Relaxed surfaces of PbZrO4 (P-421m)

Miller indices refer to the conventional cell with roughly a = 5.2 Å, c = 5.5 Å. A slab's termination, or an adsorbate's site, needn't be the most stable one. Unless it was free, the lattice is the bulk crystal's, which may come from another functional.

A (001) slab (16 O, 4 Pb and 4 Zr atoms), relaxed in r2SCAN+rVV10 with the first 10 atoms held:
24
Lattice="5.1569 0 0 0 5.1569 0 0 0 25.2974" pbc="T T F"
O 1.445 1.133 10.417
O 3.711 4.024 10.417
Zr 0 0 11.343
Zr 2.578 2.578 11.343
O 4.024 1.445 12.269
O 1.133 3.711 12.269
O 1.388 1.191 13.028
O 3.769 3.966 13.028
Pb 0 2.578 13.908
Pb 2.578 0 14.306
O 1.338 1.24 7.508
O 3.818 3.917 7.508
Pb 0 2.578 8.4
Pb 2.578 0 8.741
O 3.954 1.375 9.63
O 1.203 3.782 9.63
O 3.952 1.373 15.155
O 1.205 3.784 15.155
O 1.409 1.17 16.035
O 3.748 3.987 16.035
Zr 0 0 16.892
Zr 2.578 2.578 16.892
O 3.922 1.343 17.789
O 1.235 3.813 17.789

A (103) slab (48 O, 12 Pb and 12 Zr atoms), relaxed in r2SCAN+rVV10:
72
Lattice="5.1569 0 0 0 16.4287 0 0 0 25.7748" pbc="T T F"
O 3.714 13.734 7.42
O 1.388 5.271 7.835
O 1.584 11.144 8.177
Pb 4.747 15.194 8.445
O 3.89 3.103 8.526
Zr 0.389 6.744 8.671
O 1.682 8.268 8.811
O 3.47 0.335 8.892
Pb 2.662 12.703 8.979
O 0.849 0.376 9.246
Zr 2.573 4.401 9.195
O 4.369 8.595 9.211
O 3.8 6.057 9.445
O 1.213 14.22 9.425
Pb 0.472 10.199 9.666
Zr 4.767 1.952 9.867
O 4.283 11.851 10.023
O 1.315 3.157 10.214
O 3.754 14.431 10.272
O 1.266 6.065 10.404
Pb 2.846 7.889 10.545
Zr 2.265 16.048 10.519
O 1.462 11.876 11.021
O 3.872 3.764 11.102
O 3.515 1.112 11.31
O 1.348 9.223 11.415
Zr 5.137 13.358 11.479
O 0.983 1.072 11.818
O 3.903 9.58 11.848
O 1.456 14.756 11.931
Pb 5.093 5.323 11.956
O 3.739 6.958 12.219
Pb 2.345 2.687 12.297
Zr 2.525 10.906 12.541
O 3.7 12.571 12.66
O 4.114 15.131 12.787
O 1.536 4.451 12.987
O 1.122 7.011 13.115
Zr 5.103 8.676 13.233
Pb 4.923 0.467 13.478
O 1.16 12.624 13.555
O 4.034 4.826 13.843
Pb 2.514 14.258 13.819
O 1.325 10.002 13.927
O 3.561 2.081 13.957
Zr 2.558 6.224 14.296
O 3.926 10.359 14.36
O 0.937 2.041 14.465
O 1.293 15.818 14.673
O 4.041 7.706 14.754
Pb 0.268 11.693 15.23
Zr 4.843 3.534 15.256
O 3.844 13.517 15.37
O 1.175 5.151 15.503
O 3.893 16.425 15.56
O 1.705 7.731 15.752
Zr 2.188 1.201 15.908
Pb 3.051 9.383 16.109
O 3.792 5.362 16.35
O 1.221 13.525 16.33
O 3.427 2.777 16.529
O 1.791 10.987 16.563
Zr 5.152 15.181 16.58
Pb 0.084 6.879 16.796
O 0.892 2.818 16.882
O 4.261 11.313 16.964
Zr 2.967 12.838 17.104
O 1.312 0.05 17.249
Pb 2.168 4.388 17.33
O 4.162 8.438 17.598
O 3.966 14.311 17.94
O 1.136 5.848 18.355

A (111) slab (64 O, 16 Pb and 16 Zr atoms), relaxed in r2SCAN+rVV10 with the first 40 atoms held:
96
Lattice="7.5603 0 0 0.5252 12.7771 0 0 0 27.1758" pbc="T T F"
Pb 2.401 3.403 11.479
Pb 6.444 9.792 11.479
Zr 0.525 0.289 11.588
Zr 6.327 3.483 11.588
Zr 4.568 6.678 11.588
Zr 2.809 9.872 11.588
Pb 4.451 0.369 11.698
Pb 0.933 6.758 11.698
O 0.429 2.318 11.914
O 4.472 8.706 11.914
O 6.018 5.395 12.282
O 2.5 11.783 12.282
O 4.877 2.433 12.6
O 2.905 6.014 12.6
O 1.359 8.822 12.6
O 6.948 12.403 12.6
O 2.523 3.471 13.588
O 6.566 9.859 13.588
O 4.148 0.202 13.82
O 0.63 6.591 13.82
O 0.811 0.606 14.038
O 6.747 3.556 14.038
O 4.854 6.994 14.038
O 3.23 9.944 14.038
Pb 6.444 5.629 14.523
Pb 2.926 12.018 14.523
Zr 4.568 2.515 14.632
Zr 2.809 5.709 14.632
Zr 1.05 8.904 14.632
Zr 6.852 12.098 14.632
Pb 0.933 2.595 14.742
Pb 4.976 8.984 14.742
O 4.472 4.544 14.958
O 0.955 10.932 14.958
O 6.018 1.232 15.326
O 2.5 7.621 15.326
O 2.905 1.852 15.644
O 1.359 4.659 15.644
O 6.948 8.24 15.644
O 5.402 11.047 15.644
O 0.168 2.575 7.577
O 4.443 8.601 7.644
O 2.783 11.932 7.692
O 4.302 2.025 7.869
O 6.704 11.995 7.935
O 7.028 6.066 8.074
O 0.773 8.846 8.095
O 2.18 5.739 8.209
Pb 6.24 1.356 8.452
Pb 4.244 4.445 8.48
Pb 2.651 7.771 8.456
Zr 0.512 4.384 8.624
Zr 6.184 7.76 8.634
Pb 0.974 11.003 8.577
Zr 2.541 1.153 8.717
Zr 4.569 10.943 8.717
O 2.171 3.156 9.192
O 6.102 9.745 9.289
O 4.014 0.002 9.364
O 0.746 0.352 9.512
O 2.964 10.041 9.538
O 6.409 3.694 9.583
O 4.707 6.762 9.557
O 6.065 1.247 10.588
O 2.441 7.699 10.568
O 0.671 10.787 10.739
O 4.126 4.396 10.792
O 6.771 7.691 10.827
O 0.787 4.804 10.852
O 2.657 1.315 11.017
O 4.789 11.086 11.13
O 6.646 5.647 16.635
O 3.121 12.083 16.592
O 4.648 8.763 16.83
O 0.595 2.53 16.856
O 4.858 2.862 17.114
O 3.13 5.777 17.105
O 1.247 9.247 17.107
O 7.253 12.103 17.157
Zr 1.133 4.681 17.625
Pb 2.852 7.897 17.582
Pb 6.466 1.402 17.684
Zr 2.762 1.558 17.671
Zr 6.742 7.944 17.676
Zr 5.054 11.052 17.665
Pb 4.973 4.874 17.779
Pb 1.576 11.264 17.839
O 4.429 0.344 18.183
O 0.943 6.787 18.203
O 2.48 3.444 18.419
O 6.411 9.765 18.437
O 1.3 0.476 18.606
O 5.266 6.828 18.619
O 3.347 10.284 18.61
O 6.893 4.075 18.832
O 6.778 2.795 19.371

A (112) slab (40 O, 10 Pb and 10 Zr atoms), relaxed in r2SCAN+rVV10 with the first 24 atoms held:
60
Lattice="7.2929 0 0 0 9.1515 0 0 0 26.6438" pbc="T T F"
Zr 0 0.434 11.664
Zr 3.646 0.434 11.664
O 3.786 2.905 11.906
O 7.154 2.905 11.906
O 0.221 7.573 12.028
O 3.426 7.573 12.028
O 1.823 1.169 12.268
O 5.47 5.772 12.44
O 5.47 0.817 12.535
Pb 1.823 3.437 12.607
O 1.823 5.55 12.608
Pb 5.47 3.677 12.924
Zr 0 6.68 13.867
Zr 3.646 6.68 13.867
O 0.139 -0.001 14.109
O 3.507 -0.001 14.109
O 3.867 4.667 14.23
O 7.072 4.667 14.23
O 5.47 7.415 14.471
O 1.823 2.867 14.642
O 1.823 7.063 14.738
Pb 5.47 0.531 14.81
O 5.47 2.645 14.811
Pb 1.823 0.771 15.127
O 3.658 9.068 7.462
O 7.282 9.068 7.462
Pb 1.823 0.584 8.287
Pb 5.47 0.595 8.336
O 1.823 2.701 8.293
O 5.47 2.717 8.291
Zr 3.671 3.366 9.596
Zr 7.269 3.366 9.596
O 0.11 5.703 9.694
O 3.537 5.703 9.694
O 3.766 1.373 9.873
O 7.173 1.373 9.873
O 5.47 4.152 10.248
O 5.47 8.481 10.228
O 1.823 8.64 10.167
Pb 5.47 6.385 10.431
O 1.823 3.81 10.46
Pb 1.823 6.55 10.68
Zr 3.705 3.822 16.078
Zr 7.234 3.822 16.078
O 3.785 6.142 16.231
O 7.155 6.142 16.231
O 0.209 1.858 16.65
O 3.438 1.858 16.65
O 5.47 9.022 16.784
O 1.823 4.489 16.897
O 1.823 8.841 16.918
O 5.47 4.185 17.009
Pb 1.823 6.728 17.042
Pb 5.47 6.921 17.322
Zr 0.013 0.572 18.283
Zr 3.634 0.572 18.283
O 3.708 7.645 18.433
O 7.232 7.645 18.433
O 1.823 0.964 19.128
O 5.47 1.025 19.053
